Relaxed point defects in Ba3TiZr2O9 (P-3m1)

Each is one defect in a periodic cell, named by the atoms that it adds and removes. Nearby atoms may have rearranged, and its site needn't be the most stable one. Unless it was free, the lattice is the bulk crystal's, which may come from another functional.

One interstitial Ti atom (Ba18O54Ti7Zr12, charge +3, atomic moments summing to 0.9 μB), loosely relaxed in r2SCAN:
91
Lattice="8.7617 5.0586 0 0 10.1171 0 0 0 14.3209" pbc="T T T"
O 1.507 2.486 0.053
O 4.437 7.556 0.109
O 7.363 12.629 0.053
O 6.252 5.066 0.237
O 7.502 7.227 0.237
Zr 0.01 3.465 1.243
Zr 2.907 8.439 1.169
Zr 5.766 13.434 1.243
Ti 7.969 5.516 1.52
O 0.918 9.587 2.048
Ba 2.889 1.69 2.403
O 4.233 4.292 2.353
O 7.162 9.364 2.353
Ba 8.742 11.828 2.403
O 1.445 4.265 2.472
O 2.785 6.809 2.476
Ba 5.546 6.914 2.538
O 4.257 9.358 2.476
O 5.79 11.792 2.472
O 7.098 4.339 2.669
O 8.552 6.858 2.668
Ti 2.885 5.037 3.621
Ti 5.842 10.158 3.622
Ti 8.76 5.059 3.865
O 2.924 3.421 4.702
O 4.336 5.868 4.723
O 0.102 8.434 4.698
O 5.848 8.486 4.723
O 1.508 10.87 4.698
O 7.261 10.932 4.702
Ba 5.782 3.364 4.805
O 1.508 5.842 4.767
Ba 2.958 8.409 4.816
Ba 8.739 8.485 4.805
O 4.456 10.947 4.768
O 7.41 5.838 4.922
Zr 0.014 6.725 5.957
Zr 5.835 6.748 5.984
Zr 2.944 11.801 5.957
O 1.437 2.525 7.119
O 4.369 7.595 7.149
O 7.293 12.668 7.118
O 4.371 2.543 7.181
Ba 2.927 5.055 7.174
O 5.801 5.07 7.2
O 1.47 7.567 7.183
O 7.271 7.616 7.2
Ba 0.027 10.101 7.195
O 2.942 10.119 7.183
Ba 5.847 10.113 7.174
O 8.744 10.118 7.181
Zr 5.838 3.372 8.379
Zr 2.953 8.412 8.398
Zr 8.759 8.433 8.379
O 0.023 1.598 9.536
O 1.431 9.29 9.55
Ba 2.96 11.792 9.55
O 7.389 14.357 9.536
O 1.556 4.216 9.59
O 4.384 4.227 9.642
Ba 0.029 6.716 9.55
O 2.983 6.674 9.631
Ba 5.85 6.739 9.601
O 4.473 9.255 9.631
O 7.293 9.265 9.642
O 5.888 11.719 9.591
Ti 0.02 10.105 10.538
Ti 2.917 5.015 10.723
Ti 5.877 10.142 10.724
O 0.037 8.379 11.749
O 1.524 10.954 11.749
O 7.391 5.85 11.847
Ba 0.032 3.346 11.88
O 2.947 3.423 11.882
O 1.537 5.82 11.876
Ba 3.056 8.352 11.868
O 4.49 10.934 11.876
O 7.271 10.911 11.882
Ba 5.88 13.475 11.879
O 4.431 5.816 12.038
O 5.94 8.43 12.038
Zr 2.967 1.716 13.037
Zr 8.76 11.747 13.037
Zr 5.923 6.697 13.115
Ba 0.322 9.932 13.631
O 1.51 7.544 14.233
O 2.983 10.097 14.234
O 4.428 2.587 14.254
Ba 2.897 5.066 14.308
O 8.734 10.047 14.254
Ba 5.823 10.133 14.308

O in place of one Ba atom (Ba17O55Ti6Zr12, charge -2), loosely relaxed in r2SCAN:
90
Lattice="8.7617 5.0586 0 0 10.1171 0 0 0 14.3209" pbc="T T T"
Ba 2.946 5.052 0.003
O 4.446 7.609 0.032
Ba 5.816 10.045 0.023
O 3.007 10.118 -0.001
O 4.294 2.554 0.07
O 8.718 10.208 0.06
O 7.913 13.183 0.368
Zr 0.012 3.32 1.204
Zr 5.882 3.421 1.224
Zr 2.865 8.45 1.197
O 4.369 4.225 2.434
O 1.522 4.255 2.438
O 2.957 6.695 2.437
Ba 5.851 6.755 2.396
O 4.435 9.327 2.44
Ba 2.916 11.797 2.378
O 5.929 11.765 2.382
O 0.031 1.683 2.5
Ba 0.046 6.696 2.468
O 1.419 9.255 2.486
O 7.268 9.279 2.452
O 7.249 4.326 2.615
Ti 8.749 5.06 3.505
Ti 2.943 5.065 3.571
Ti 5.853 10.113 3.556
O 2.942 3.441 4.717
O 1.548 5.886 4.732
O 4.367 5.881 4.71
Ba 2.929 8.447 4.742
O 5.839 8.509 4.727
O 1.461 10.94 4.734
O 7.288 10.934 4.718
O 4.464 10.979 4.694
Ba 0.016 3.362 4.759
O 7.397 5.934 4.787
O 0.016 8.492 4.758
Ba 5.861 13.497 4.764
Zr 2.927 1.691 5.91
Zr 0.014 6.76 5.929
Zr 5.865 6.755 5.915
O 5.847 5.068 7.145
O 2.956 10.121 7.142
Ba 0.018 0.015 7.163
O 1.475 2.542 7.152
O 4.389 2.541 7.159
O 0.026 5.067 7.156
Ba 2.935 5.068 7.162
O 1.478 7.594 7.158
O 4.385 7.586 7.161
O 7.299 7.618 7.168
Ba 5.854 10.128 7.173
O 7.305 12.641 7.156
Zr 0.009 3.377 8.409
Zr 5.858 3.389 8.39
Zr 2.935 8.452 8.414
O 0.017 1.658 9.577
O 1.514 4.261 9.595
O 4.328 4.273 9.575
O 7.339 4.259 9.561
O 2.916 6.707 9.605
Ba 0.01 6.768 9.562
Ba 5.857 6.777 9.568
O 1.425 9.318 9.566
O 4.428 9.316 9.587
O 7.251 9.305 9.564
Ba 2.933 11.805 9.567
O 5.843 11.774 9.595
Ti 2.918 5.074 10.755
Ti 0.027 10.129 10.818
Ti 5.886 10.141 10.789
Ba 5.812 3.445 11.839
O 7.329 5.905 11.8
O 0.006 8.449 11.796
O 7.322 10.878 11.814
O 1.459 10.956 11.806
Ba 0.013 3.374 11.934
O 2.948 3.434 11.861
O 1.481 5.873 11.885
O 4.335 5.901 11.88
Ba 2.955 8.453 11.921
O 5.837 8.482 11.874
O 4.459 10.968 11.9
Zr 2.9 1.676 13.135
Zr 5.905 6.717 13.12
Zr 0.059 6.811 13.113
O 6.88 12.434 13.931
O 1.679 7.458 14.218
O 1.477 2.655 14.271
O 5.743 5.056 14.307
O 7.284 7.684 14.301

O in place of one Ba atom (Ba17O55Ti6Zr12, charge -4), loosely relaxed in r2SCAN:
90
Lattice="8.7617 5.0586 0 0 10.1171 0 0 0 14.3209" pbc="T T T"
O 4.312 2.516 0.047
Ba 2.976 4.95 0.027
Ba 5.804 10.119 0.004
O 0.081 5.157 0.072
O 4.544 7.648 0.113
O 0.555 8.199 0.656
Zr 2.566 8.371 1.013
Zr 8.743 8.393 1.2
Zr 5.935 13.5 1.186
O 4.314 4.265 2.431
O 2.799 6.699 2.368
Ba 5.781 6.768 2.372
O 7.233 9.303 2.427
Ba 2.902 11.765 2.367
O 1.491 4.197 2.472
O 7.28 4.232 2.542
O 8.709 6.747 2.498
O 4.414 9.325 2.473
Ba 8.665 11.713 2.541
O 5.813 11.774 2.459
O 1.515 9.433 2.655
Ti 2.902 5.053 3.538
Ti 8.761 5.071 3.492
Ti 5.74 10.09 3.527
Ba 5.827 3.379 4.749
O 2.934 3.451 4.732
O 1.491 5.867 4.736
O 4.306 5.92 4.678
Ba 2.887 8.423 4.713
O 5.821 8.495 4.726
O 4.389 10.944 4.724
O 1.35 0.902 4.793
O 7.312 5.895 4.765
Ba 8.724 8.432 4.751
O 7.223 10.947 4.789
O 8.747 13.55 4.774
Zr 2.891 1.703 5.905
Zr 5.829 6.75 5.901
Zr 8.733 11.812 5.938
O 5.805 5.062 7.14
O 4.36 7.584 7.138
O 2.9 10.122 7.12
O 1.453 2.547 7.161
Ba 2.902 5.076 7.173
Ba 8.746 5.069 7.159
O 1.453 7.577 7.162
O 7.274 7.602 7.161
Ba 5.831 10.131 7.157
O 8.752 10.118 7.171
O 4.372 12.639 7.167
O 7.292 12.656 7.173
Zr 5.832 3.398 8.419
Zr 8.76 8.438 8.416
Zr 2.914 8.459 8.379
O 1.537 4.2 9.538
O 1.421 9.319 9.549
O 4.439 9.316 9.506
Ba 2.921 1.713 9.569
O 4.347 4.245 9.57
O 7.338 4.25 9.573
O 2.93 6.699 9.57
O 8.742 6.703 9.571
Ba 0.006 6.786 9.618
Ba 5.833 6.765 9.579
O 7.269 9.317 9.59
O 5.845 11.765 9.589
Ti 2.877 5.095 10.798
Ti 8.739 5.098 10.835
Ti 5.914 10.177 10.795
O 1.423 5.771 11.733
O 1.436 0.873 11.787
O 7.314 5.898 11.803
O 0.023 8.473 11.825
Ba 3.003 8.538 11.765
O 5.822 8.477 11.847
O 2.943 3.413 11.88
O 4.331 5.892 11.875
O 7.245 10.918 11.851
O 4.421 10.959 11.869
Ba 5.873 13.498 11.943
Ba 8.751 8.495 11.956
Zr 2.868 1.656 13.115
Zr 5.834 6.765 13.148
Zr 0.168 7.013 13.352
O 2.19 7.207 13.675
O 7.322 7.721 14.237
O 7.033 12.49 14.182
O 1.482 2.609 14.309
O 5.77 5.051 14.312
O 2.978 10.096 14.29

O in place of one Ba atom (Ba17O55Ti6Zr12, charge -3, atomic moments summing to 0.9 μB), relaxed in r2SCAN:
90
Lattice="8.7617 5.0586 0 0 10.1171 0 0 0 14.3209" pbc="T T T"
O 4.323 2.529 0.032
Ba 2.958 4.955 0.036
Ba 5.815 10.116 0.003
O 0.05 5.148 0.058
O 4.51 7.644 0.104
O 0.666 8.246 0.502
Zr 2.721 8.422 1.111
Zr 8.746 8.377 1.203
Zr 5.909 13.503 1.192
O 4.328 4.263 2.439
O 2.825 6.706 2.382
Ba 5.806 6.753 2.38
O 7.237 9.301 2.433
Ba 2.906 11.787 2.378
O 5.818 11.761 2.444
O 1.493 4.211 2.462
O 8.725 6.738 2.499
O 4.402 9.311 2.454
Ba 8.694 11.724 2.501
O 7.328 14.319 2.499
O 1.523 9.398 2.629
Ti 0.01 10.117 3.5
Ti 5.759 10.091 3.533
Ti 2.902 5.049 3.553
Ba 5.833 3.375 4.747
O 2.929 3.45 4.727
O 1.487 5.868 4.73
O 4.303 5.914 4.69
O 7.309 5.879 4.743
Ba 2.893 8.424 4.734
O 5.82 8.495 4.721
O 4.396 10.942 4.717
O 1.364 0.884 4.781
Ba 8.729 8.426 4.756
O 7.229 10.945 4.757
O 8.752 13.549 4.758
Zr 2.894 1.697 5.913
Zr 5.833 6.746 5.904
Zr 8.732 11.813 5.931
O 5.806 5.064 7.142
O 4.364 7.589 7.143
O 2.906 10.122 7.129
O 4.372 2.529 7.163
O 1.453 2.552 7.158
Ba 2.904 5.07 7.178
Ba 8.747 5.07 7.16
O 1.454 7.581 7.159
O 7.279 7.603 7.155
Ba 5.825 10.133 7.161
O 8.744 10.125 7.168
O 7.289 12.659 7.166
Zr 5.825 3.4 8.418
Zr 8.758 8.435 8.414
Zr 2.914 8.458 8.39
O 4.433 9.321 9.539
Ba 2.918 1.714 9.563
O 1.526 4.22 9.55
O 4.343 4.256 9.587
O 7.337 4.26 9.567
O 2.92 6.704 9.581
O 8.743 6.708 9.575
Ba -0.001 6.779 9.594
Ba 5.824 6.767 9.577
O 1.419 9.321 9.556
O 7.262 9.32 9.596
O 5.85 11.767 9.598
Ti 2.869 5.094 10.795
Ti 8.736 5.088 10.826
Ti 5.898 10.169 10.787
O 1.434 0.857 11.798
O 1.414 5.8 11.767
O 7.302 5.898 11.805
Ba 2.979 8.519 11.8
O 8.757 13.52 11.803
O 2.926 3.424 11.879
Ba 5.837 3.393 11.933
O 4.302 5.908 11.899
O 5.821 8.49 11.862
Ba 8.751 8.465 11.945
O 7.256 10.933 11.871
O 4.422 10.96 11.87
Zr 2.863 1.659 13.116
Zr 5.847 6.751 13.141
Zr 0.063 6.919 13.229
O 2.057 7.258 13.802
O 7.072 12.505 14.202
O 1.482 2.609 14.311
O 5.762 5.058 14.318
O 7.305 7.706 14.257
O 3.012 10.112 14.306

O in place of one Zr atom (Ba18O55Ti6Zr11, charge -2), loosely relaxed in r2SCAN:
90
Lattice="8.7617 5.0586 0 0 10.1171 0 0 0 14.3209" pbc="T T T"
O 4.325 2.515 0.03
O 1.52 2.815 0.019
O 0.305 5.002 0.044
O 7.042 7.432 0.001
O 1.416 7.567 0.025
O 2.786 10.194 0.045
O 7.292 12.494 0.036
Ba 2.991 5.09 0.071
Ba 8.71 5.222 0.083
Ba 5.962 9.997 0.084
O 0.242 3.535 0.237
Zr 2.899 8.455 1.26
Zr 5.853 13.464 1.254
Ba 2.797 1.784 2.387
Ba 0.03 6.598 2.392
Ba 5.983 6.828 2.362
O 4.372 9.339 2.426
O 7.354 14.282 2.43
O 0.023 1.458 2.515
O 4.422 4.284 2.466
O 3.001 6.741 2.456
O 1.407 9.215 2.486
O 7.118 9.415 2.518
O 5.76 11.788 2.481
O 1.673 4.332 2.556
Ti 5.832 10.132 3.548
Ti 2.95 5.076 3.553
Ti 0.006 10.104 3.551
Ba 0.009 3.378 4.486
Ba 2.924 8.43 4.748
O 2.962 3.428 4.785
Ba 5.846 3.375 4.762
O 1.528 5.907 4.781
O 4.364 5.898 4.816
O 7.337 5.854 4.762
O 5.819 8.486 4.763
O 1.42 10.909 4.775
O 4.383 10.936 4.793
O 7.235 10.955 4.772
O 8.744 13.505 4.799
Zr 2.918 1.687 5.902
Zr 5.851 6.75 5.9
Zr 8.76 11.801 5.902
Ba 2.933 5.063 7.132
Ba 5.832 10.125 7.121
Ba 8.754 15.165 7.124
O 1.459 2.52 7.194
O 5.85 5.055 7.204
O 1.449 7.586 7.215
O 4.39 7.602 7.211
O 7.293 7.579 7.208
O 2.901 10.119 7.21
O 8.752 10.111 7.185
O 4.378 12.624 7.218
O 7.303 12.622 7.221
Zr 0.013 3.377 8.336
Zr 2.916 8.431 8.394
Zr 5.841 13.486 8.389
Ba 2.917 1.69 9.54
Ba 0.009 6.743 9.54
Ba 5.82 6.731 9.547
O 1.478 4.23 9.597
O 4.324 4.231 9.598
O 2.912 6.688 9.603
O 8.757 6.681 9.615
O 1.412 9.307 9.647
O 4.421 9.324 9.622
O 7.242 9.305 9.612
O 7.358 14.344 9.621
O 5.848 11.749 9.66
Ti 2.906 5.051 10.739
Ti 8.747 5.101 10.715
Ti 5.873 10.082 10.712
O 7.323 5.859 11.847
O 5.814 8.469 11.85
O 1.376 0.84 11.936
O 2.91 3.393 11.855
Ba 5.839 3.374 11.931
O 4.26 5.823 11.857
O 1.478 5.88 11.86
Ba 2.916 8.429 11.914
Ba 8.751 8.417 11.881
O 4.402 10.923 11.928
O 7.263 10.878 11.94
O 8.737 13.523 11.916
Zr 0.017 6.816 13.037
Zr 2.989 11.785 13.037
Zr 5.807 6.725 13.062
O 4.272 7.62 14.245
O 5.812 4.956 14.252

O in place of one Zr atom (Ba18O55Ti6Zr11, charge -4), loosely relaxed in r2SCAN:
90
Lattice="8.7617 5.0586 0 0 10.1171 0 0 0 14.3209" pbc="T T T"
O 5.918 5.08 0.018
Ba 5.93 10.229 0.03
Ba 0.073 0.043 0.122
Ba 2.729 4.945 0.091
O 1.393 7.664 0.052
O 6.65 7.847 0.377
Zr 2.957 8.403 1.231
Zr 5.839 3.404 1.25
Ba 2.75 1.779 2.329
Ba 0.002 6.553 2.331
O 4.438 9.267 2.426
O 5.757 11.789 2.447
O 4.41 4.304 2.473
O 8.713 6.515 2.549
O 2.948 6.726 2.488
Ba 5.907 6.736 2.516
O 1.466 9.29 2.472
O 7.373 14.245 2.481
O 1.66 4.307 2.551
O 7.185 9.453 2.61
Ti 5.829 10.121 3.539
Ti 2.923 5.063 3.586
Ti 0.019 10.09 3.563
Ba 8.751 8.419 4.525
Ba 2.928 8.436 4.748
O 1.413 0.821 4.783
O 2.98 3.432 4.77
O 7.329 5.811 4.795
O 1.519 5.861 4.78
O 4.358 5.916 4.823
O 0.055 8.447 4.799
O 5.84 8.482 4.781
O 4.381 10.92 4.787
O 7.215 11.003 4.806
Ba 5.851 13.474 4.759
Zr 2.926 1.694 5.905
Zr 0.005 6.737 5.909
Zr 5.861 6.753 5.946
Ba 5.86 10.117 7.141
O 1.51 2.564 7.2
Ba 2.938 5.062 7.156
O 5.835 5.074 7.211
O 1.506 7.563 7.182
O 4.429 7.624 7.207
O 7.346 7.575 7.182
Ba 0.017 10.12 7.155
O 2.925 10.131 7.194
O 8.759 10.135 7.199
O 4.419 12.628 7.166
O 7.341 12.675 7.189
Zr 0.023 3.385 8.392
Zr 2.932 8.444 8.409
Zr 5.859 13.492 8.401
O 0.047 1.642 9.577
Ba 2.93 1.695 9.559
O 4.348 4.226 9.583
O 1.53 4.277 9.593
O 2.976 6.694 9.589
Ba 0.024 6.768 9.559
Ba 5.871 6.769 9.571
O 1.435 9.29 9.57
O 4.441 9.312 9.613
O 7.277 9.285 9.603
O 5.861 11.744 9.568
O 7.376 14.344 9.554
Ti 2.957 5.08 10.749
Ti 8.742 5.084 10.774
Ti 5.864 10.132 10.758
O 2.951 3.436 11.849
O 4.388 5.848 11.827
O 7.304 5.824 11.758
O 0.029 8.533 11.844
O 1.453 10.93 11.846
O 7.283 10.994 11.818
Ba 5.858 3.399 11.929
O 1.569 5.939 11.863
Ba 2.933 8.445 11.92
O 5.848 8.5 11.908
O 4.507 10.949 11.852
Ba 0.078 3.472 11.959
Zr 2.922 1.694 13.097
Zr 0.017 6.774 13.106
Zr 5.811 6.752 13.122
O 7.695 7.306 13.855
O 4.141 7.428 14.209
O 8.759 10.229 14.188
O 1.632 2.454 14.283
O 4.434 2.576 14.289
O 3.015 10.081 14.296
O 7.28 12.68 14.299

O in place of one Zr atom (Ba18O55Ti6Zr11, charge -6), loosely relaxed in r2SCAN:
90
Lattice="8.7617 5.0586 0 0 10.1171 0 0 0 14.3209" pbc="T T T"
Zr 2.918 8.431 1.333
Zr 5.843 13.486 1.286
O 0.189 0.873 2.172
O 2.069 4.788 2.174
O 6.5 9.51 2.177
Ba 2.321 2.169 2.291
Ba 6.556 7.013 2.293
Ba 8.643 11.052 2.284
O 4.566 4.358 2.538
O 5.624 11.893 2.544
O 7.327 14.096 2.548
O 3.531 6.938 2.61
O 1.323 8.657 2.613
O 3.907 9.704 2.615
O 8.758 8.432 2.721
Ti 3.154 5.273 3.471
Ti 0.068 9.813 3.474
Ti 5.538 10.211 3.472
O 2.886 3.429 4.728
O 7.367 5.898 4.731
O 1.552 5.964 4.709
O 5.74 8.48 4.71
O 1.468 10.846 4.706
O 7.268 10.905 4.725
Ba 5.837 3.373 4.751
Ba 2.922 8.428 4.814
Ba 0.002 3.365 4.974
O 4.369 5.808 4.978
O 4.466 11 4.979
O 8.682 13.548 4.979
Zr 2.878 1.718 5.855
Zr 5.889 6.765 5.854
Zr 8.754 11.751 5.855
Ba 2.941 5.075 7.122
Ba 0.002 10.091 7.125
Ba 5.817 10.128 7.12
O 1.453 2.472 7.249
O 4.313 2.607 7.206
O 0.049 5.078 7.244
O 5.94 5.074 7.203
O 1.451 7.574 7.2
O 4.397 7.584 7.204
O 7.257 7.619 7.247
O 2.911 10.129 7.198
O 7.264 12.55 7.206
Zr 0 3.374 8.435
Zr 5.84 3.373 8.351
Zr 2.919 8.43 8.366
Ba 0.005 6.748 9.538
Ba 5.834 6.747 9.544
Ba 2.92 11.796 9.543
O 1.525 4.213 9.59
O 4.367 4.298 9.562
O 2.904 6.694 9.573
O 8.728 6.692 9.593
O 1.422 9.316 9.57
O 4.433 9.286 9.568
O 7.27 9.332 9.591
O 5.776 11.752 9.566
O 7.378 14.304 9.562
Ti 2.928 5.045 10.716
Ti 8.747 5.06 10.715
Ti 5.849 10.129 10.715
O 3.013 3.411 11.79
O 7.29 5.802 11.79
O 1.511 5.878 11.819
O 4.29 5.893 11.824
O 0.036 8.511 11.817
O 5.835 8.486 11.821
O 1.415 10.926 11.823
O 4.431 10.882 11.821
O 7.221 11.019 11.792
Ba 5.84 3.372 11.903
Ba 2.921 8.431 11.904
Ba 0.003 3.374 12.094
Zr 0.021 6.761 13.104
Zr 5.819 6.754 13.106
Zr 2.926 11.78 13.105
O 1.569 2.603 14.085
O 7.314 7.456 14.09
O 8.643 10.177 14.087
Ba 2.898 5.028 14.169
Ba 8.745 5.091 14.164
Ba 5.88 10.118 14.17
O 5.797 5.03 14.271
O 1.542 7.526 14.288
O 4.397 7.692 14.292
O 2.823 10.083 14.295
O 4.427 12.622 14.27
O 7.301 12.7 14.267

O in place of one Zr atom (Ba18O55Ti6Zr11, charge -1, atomic moments summing to 0.9 μB), loosely relaxed in r2SCAN:
90
Lattice="8.7617 5.0586 0 0 10.1171 0 0 0 14.3209" pbc="T T T"
O 4.273 2.55 0.048
O 1.301 2.799 0.032
O 0.156 4.779 0.027
Ba 2.985 5.1 0.044
O 1.421 7.487 0.048
O 2.78 10.183 0.041
O 7.281 12.491 0.036
Ba 8.713 5.178 0.07
Ba 5.926 10.016 0.065
O 0.284 3.533 0.622
Zr 2.902 8.443 1.268
Zr 5.845 13.47 1.27
Ba 6.008 6.836 2.332
Ba 2.828 1.759 2.413
Ba 0.013 6.634 2.402
O 4.37 9.34 2.424
O 7.356 14.283 2.426
O 0.029 1.457 2.496
O 4.424 4.295 2.459
O 1.694 4.355 2.517
O 3.013 6.747 2.461
O 1.408 9.216 2.473
O 7.118 9.417 2.498
O 5.759 11.786 2.47
Ti 2.963 5.084 3.555
Ti 0.007 10.113 3.55
Ti 5.841 10.128 3.55
Ba 0.018 3.379 4.486
Ba 5.846 3.381 4.746
O 2.957 3.432 4.774
O 1.529 5.905 4.771
O 4.376 5.901 4.808
O 7.338 5.857 4.755
Ba 2.931 8.431 4.757
O 5.824 8.484 4.751
O 1.422 10.908 4.766
O 4.385 10.943 4.79
O 7.24 10.956 4.766
O 8.75 13.502 4.788
Zr 2.919 1.691 5.897
Zr 0.006 6.744 5.899
Zr 5.857 6.755 5.897
Ba 2.931 5.071 7.123
Ba 0 10.111 7.111
Ba 5.835 10.113 7.109
O 1.465 2.528 7.193
O 5.851 5.06 7.211
O 1.446 7.591 7.215
O 4.39 7.596 7.214
O 7.3 7.585 7.199
O 2.901 10.128 7.212
O 8.76 10.12 7.189
O 4.377 12.632 7.213
O 7.299 12.625 7.21
Zr 0.014 3.383 8.319
Zr 2.914 8.438 8.384
Zr 5.844 13.482 8.386
Ba 2.923 1.691 9.534
Ba 0.005 6.745 9.528
Ba 5.817 6.73 9.537
O 1.492 4.235 9.608
O 4.323 4.228 9.622
O 2.904 6.691 9.624
O 8.76 6.685 9.604
O 4.418 9.326 9.617
O 7.247 9.303 9.604
O 7.366 14.338 9.617
O 1.417 9.307 9.658
O 5.848 11.748 9.654
Ti 2.902 5.049 10.725
Ti 8.742 5.118 10.688
Ti 5.881 10.072 10.689
O 7.313 5.845 11.833
O 5.798 8.467 11.832
O 1.366 0.853 11.942
O 2.889 3.407 11.905
Ba 5.833 3.382 11.911
O 4.289 5.846 11.876
O 1.477 5.861 11.904
Ba 2.928 8.42 11.915
Ba 8.731 8.412 11.863
O 4.405 10.929 11.931
O 7.265 10.873 11.94
O 8.745 13.524 11.931
Zr 0.001 6.835 13.017
Zr 3.001 11.76 13.013
Zr 5.821 6.733 13.059
O 7.206 7.534 14.194
O 5.839 5 14.277
O 4.329 7.616 14.277

O in place of one Zr atom (Ba18O55Ti6Zr11, charge -3, atomic moments summing to 0.9 μB), loosely relaxed in r2SCAN:
90
Lattice="8.7617 5.0586 0 0 10.1171 0 0 0 14.3209" pbc="T T T"
O 5.948 5.127 0.049
Ba 5.884 10.217 0.026
Ba 2.713 4.946 0.094
Ba 0.078 10.092 0.092
O 6.905 7.884 0.437
Zr 5.837 3.397 1.257
Zr 2.943 8.411 1.255
Ba 2.737 1.78 2.323
Ba 8.752 11.601 2.337
O 5.763 11.788 2.436
O 1.643 4.312 2.543
O 4.393 4.287 2.458
O 8.722 6.499 2.527
O 2.968 6.719 2.47
Ba 5.88 6.736 2.51
O 1.435 9.245 2.453
O 4.388 9.303 2.454
O 7.353 14.247 2.489
O 7.132 9.414 2.57
Ti 5.818 10.124 3.543
Ti 2.91 5.055 3.579
Ti 0 10.092 3.557
Ba 8.741 8.419 4.516
O 2.958 3.429 4.765
O 7.335 5.832 4.789
O 1.526 5.88 4.774
O 4.364 5.898 4.812
O 0.035 8.444 4.803
Ba 2.918 8.435 4.762
O 5.819 8.487 4.783
O 1.425 10.922 4.767
O 4.384 10.95 4.787
O 7.231 10.981 4.779
Ba 5.845 13.477 4.76
Zr 2.919 1.692 5.908
Zr 0.002 6.736 5.906
Zr 5.847 6.75 5.933
Ba 2.934 5.057 7.138
Ba 0.018 10.117 7.149
Ba 5.844 10.127 7.137
O 1.478 2.547 7.184
O 4.392 2.54 7.185
O 0.001 5.068 7.191
O 5.852 5.078 7.211
O 1.487 7.568 7.201
O 4.413 7.603 7.209
O 7.322 7.592 7.182
O 2.933 10.128 7.2
O 7.324 12.66 7.197
Zr 0.012 3.374 8.363
Zr 5.852 3.381 8.395
Zr 2.935 8.438 8.401
Ba 2.936 11.801 9.547
O 0.027 1.654 9.584
O 1.547 4.274 9.576
O 4.361 4.262 9.605
O 2.969 6.7 9.608
Ba 0.012 6.766 9.559
Ba 5.875 6.762 9.559
O 1.433 9.302 9.585
O 4.451 9.285 9.625
O 7.276 9.302 9.596
O 5.844 11.751 9.58
O 7.362 14.362 9.588
Ti 2.918 5.055 10.714
Ti 5.867 10.131 10.746
Ti 0.012 0.015 10.762
O 2.955 3.44 11.839
O 1.551 5.911 11.846
O 7.324 5.864 11.84
O 1.451 10.934 11.837
O 7.269 11 11.816
Ba 0.068 3.451 11.9
O 4.374 5.877 11.889
Ba 2.923 8.447 11.928
O 0.029 8.548 11.851
O 5.899 8.492 11.942
O 4.488 10.926 11.855
Ba 5.858 13.484 11.922
Zr 2.922 1.693 13.09
Zr 0.009 6.747 13.092
Zr 5.77 6.704 13.054
O 7.859 7.368 13.98
O 1.58 2.469 14.236
O 8.735 10.219 14.191
O 4.416 2.596 14.284
O 4.335 7.538 14.287
O 1.474 7.607 14.318
O 2.98 10.096 14.308
O 7.298 12.692 14.301

O in place of one Zr atom (Ba18O55Ti6Zr11, charge -5, atomic moments summing to 0.9 μB), loosely relaxed in r2SCAN:
90
Lattice="8.7617 5.0586 0 0 10.1171 0 0 0 14.3209" pbc="T T T"
O 2.842 10.114 0.007
Ba 2.793 5.001 0.053
Ba 5.964 10.056 0.052
Zr 5.821 3.379 1.27
Zr 2.929 8.431 1.289
O 0.108 0.812 2.102
Ba 2.516 1.946 2.29
Ba 6.304 6.946 2.289
Ba 8.714 11.585 2.332
O 1.717 4.595 2.438
O 6.986 9.54 2.439
O 4.373 4.238 2.456
O 3.248 6.758 2.459
O 4.285 9.435 2.475
O 5.7 11.815 2.457
O 0.024 2.727 2.581
O 1.435 8.876 2.615
O 7.257 14.122 2.577
Ti 3.004 5.147 3.514
Ti 5.746 10.182 3.519
Ti 0.022 9.962 3.571
Ba 5.809 3.366 4.745
O 7.383 5.904 4.705
O 5.793 8.501 4.743
O 1.437 10.886 4.691
O 2.889 3.448 4.751
O 1.55 5.978 4.779
Ba 2.962 8.426 4.758
Ba 8.759 8.572 4.823
O 7.251 10.968 4.777
O 4.391 5.858 4.851
O 4.418 11 4.852
O 8.702 13.523 4.876
Zr 2.885 1.717 5.866
Zr 5.882 6.766 5.86
Zr 8.759 11.808 5.918
Ba 0.003 0.017 7.128
Ba 2.931 5.081 7.136
Ba 5.828 10.14 7.13
O 1.42 2.518 7.168
O 4.329 2.587 7.185
O 0.04 5.099 7.238
O 5.913 5.082 7.169
O 1.441 7.631 7.194
O 4.391 7.584 7.177
O 7.293 7.646 7.177
O 2.92 10.14 7.166
O 7.274 12.613 7.202
Zr 0 3.392 8.425
Zr 5.829 3.384 8.377
Zr 2.927 8.442 8.38
Ba 2.919 1.693 9.544
Ba 5.827 6.756 9.546
O 4.437 9.307 9.548
O 7.371 14.344 9.545
O 1.527 4.219 9.578
O 4.358 4.305 9.554
O 2.892 6.715 9.566
O 8.729 6.701 9.567
Ba 0.002 6.758 9.551
O 1.425 9.346 9.552
O 7.266 9.338 9.58
O 5.8 11.776 9.574
Ti 2.915 5.047 10.75
Ti 8.753 5.069 10.698
Ti 5.843 10.118 10.749
O 1.417 0.824 11.812
O 2.998 3.418 11.793
O 7.294 5.823 11.793
O 1.496 5.866 11.829
O 4.275 5.888 11.828
O 0.032 8.512 11.791
O 5.828 8.483 11.801
O 4.436 10.88 11.822
O 7.224 10.989 11.83
Ba 5.83 3.375 11.909
Ba 2.921 8.432 11.906
Ba 8.76 8.427 12.124
Zr 5.804 6.745 13.092
Zr 0.002 6.759 13.097
Zr 2.94 11.787 13.102
O 1.593 2.583 14.124
Ba 8.744 5.109 14.108
O 7.233 7.52 14.125
O 8.706 10.241 14.185
O 4.452 12.601 14.248
O 5.782 5.059 14.311
O 1.506 7.574 14.289
O 4.374 7.67 14.254
O 7.313 12.733 14.281
